Relaxed crystal structures

TlAg2AlSe4 (I-4), relaxed in r2SCAN+rVV10:
{"group": "I-4", "cell": {"a": 6.064, "c": 11.504}, "sites": [["Tl", "2a", 0, 0, 0], ["Ag", "2b", 0, 0, 0.5], ["Ag", "2c", 0, 0.5, 0.25], ["Al", "2d", 0, 0.5, 0.75], ["Se", "8g", 0.2288, 0.2638, 0.6349]]}

Zn2AlAsSe2 (Imm2), relaxed in r2SCAN+rVV10:
{"group": "Imm2", "cell": {"a": 3.993, "b": 11.97, "c": 5.653}, "sites": [["Al", "2a", 0, 0, 0.003], ["Zn", "4d", 0, 0.3393, 0.9941], ["As", "2b", 0, 0.5, 0.7416], ["Se", "4d", 0, 0.1658, 0.7539]]}

Zn2AlAsSe2 (P3m1), relaxed in r2SCAN+rVV10:
{"group": "P3m1", "cell": {"a": 3.995, "c": 9.774}, "sites": [["Al", "1a", 0, 0, 0], ["Se", "1a", 0, 0, 0.2514], ["Zn", "1b", "1/3", "2/3", 0.3388], ["Se", "1b", "1/3", "2/3", 0.5846], ["Zn", "1c", "2/3", "1/3", 0.6741], ["As", "1c", "2/3", "1/3", 0.9227]]}

Be2AlAsSe2 (Imm2), relaxed in r2SCAN+rVV10:
{"group": "Imm2", "cell": {"a": 3.796, "b": 11.307, "c": 5.307}, "sites": [["Al", "2a", 0, 0, 0], ["Be", "4d", 0, 0.3332, -0.0112], ["As", "2b", 0, 0.5, 0.7698], ["Se", "4d", 0, 0.1752, 0.7301]]}

ZnAl2SiSe2 (I-4m2), relaxed in r2SCAN+rVV10:
{"group": "I-4m2", "cell": {"a": 4.066, "c": 16.714}, "sites": [["Zn", "2a", 0, 0, 0], ["Al", "4e", 0, 0, 0.3258], ["Si", "2d", 0, 0.5, 0.75], ["Se", "4f", 0, 0.5, 0.0825]]}

Be4AlAsSe4 (I-4), relaxed in r2SCAN+rVV10:
{"group": "I-4", "cell": {"a": 8.316, "c": 5.269}, "sites": [["Al", "2a", 0, 0, 0], ["Be", "8g", 0.4034, 0.1904, 0.9919], ["As", "2c", 0, 0.5, 0.25], ["Se", "8g", 0.2084, 0.105, 0.2651]]}

Be4AlAsSe4 (R3m), relaxed in r2SCAN+rVV10:
{"group": "R3m", "cell": {"a": 3.735, "c": 45.529}, "sites": [["Al", "3a", 0, 0, 0], ["Se", "3a", 0, 0, 0.0544], ["Be", "3a", 0, 0, 0.4037], ["Se", "3a", 0, 0, 0.4522], ["Be", "3a", 0, 0, 0.8016], ["Se", "3a", 0, 0, 0.8502], ["Be", "3a", 0, 0, 0.1996], ["Se", "3a", 0, 0, 0.2481], ["Be", "3a", 0, 0, 0.5974], ["As", "3a", 0, 0, 0.6468]]}

Zn2AlSbSe2 (P3m1), relaxed in r2SCAN+rVV10:
{"group": "P3m1", "cell": {"a": 4.138, "c": 10.017}, "sites": [["Al", "1a", 0, 0, 0], ["Se", "1a", 0, 0, 0.2448], ["Zn", "1b", "1/3", "2/3", 0.3226], ["Se", "1b", "1/3", "2/3", 0.5631], ["Zn", "1c", "2/3", "1/3", 0.6433], ["Sb", "1c", "2/3", "1/3", 0.9035]]}

Zn2AlSbSe2 (Pmn21), relaxed in r2SCAN+rVV10:
{"group": "Pmn2_1", "cell": {"a": 4.141, "b": 12.304, "c": 5.786}, "sites": [["Al", "2a", 0, 0.0947, 0], ["Sb", "2a", 0, 0.9094, 0.7713], ["Se", "2a", 0, 0.2651, 0.7835], ["Zn", "2a", 0, 0.7419, 0.0388], ["Zn", "2a", 0, 0.4207, 0.0558], ["Se", "2a", 0, 0.5778, 0.7927]]}

Be2AlAsSe2 (Pmn21), relaxed in r2SCAN+rVV10:
{"group": "Pmn2_1", "cell": {"a": 3.785, "b": 11.345, "c": 5.298}, "sites": [["Al", "2a", 0, 0.0858, 0], ["As", "2a", 0, 0.9014, 0.7718], ["Se", "2a", 0, 0.2662, 0.743], ["Be", "2a", 0, 0.7382, 0.0017], ["Be", "2a", 0, 0.4217, 0.0063], ["Se", "2a", 0, 0.5791, 0.7489]]}

Be2AlAsSe2 (Pmn21), relaxed in r2SCAN:
{"group": "Pmn2_1", "cell": {"a": 3.795, "b": 11.373, "c": 5.315}, "sites": [["Al", "2a", 0, 0.0858, 0], ["As", "2a", 0, 0.9017, 0.771], ["Se", "2a", 0, 0.266, 0.7426], ["Be", "2a", 0, 0.7385, 0.0008], ["Be", "2a", 0, 0.4217, 0.0053], ["Se", "2a", 0, 0.5792, 0.7485]]}
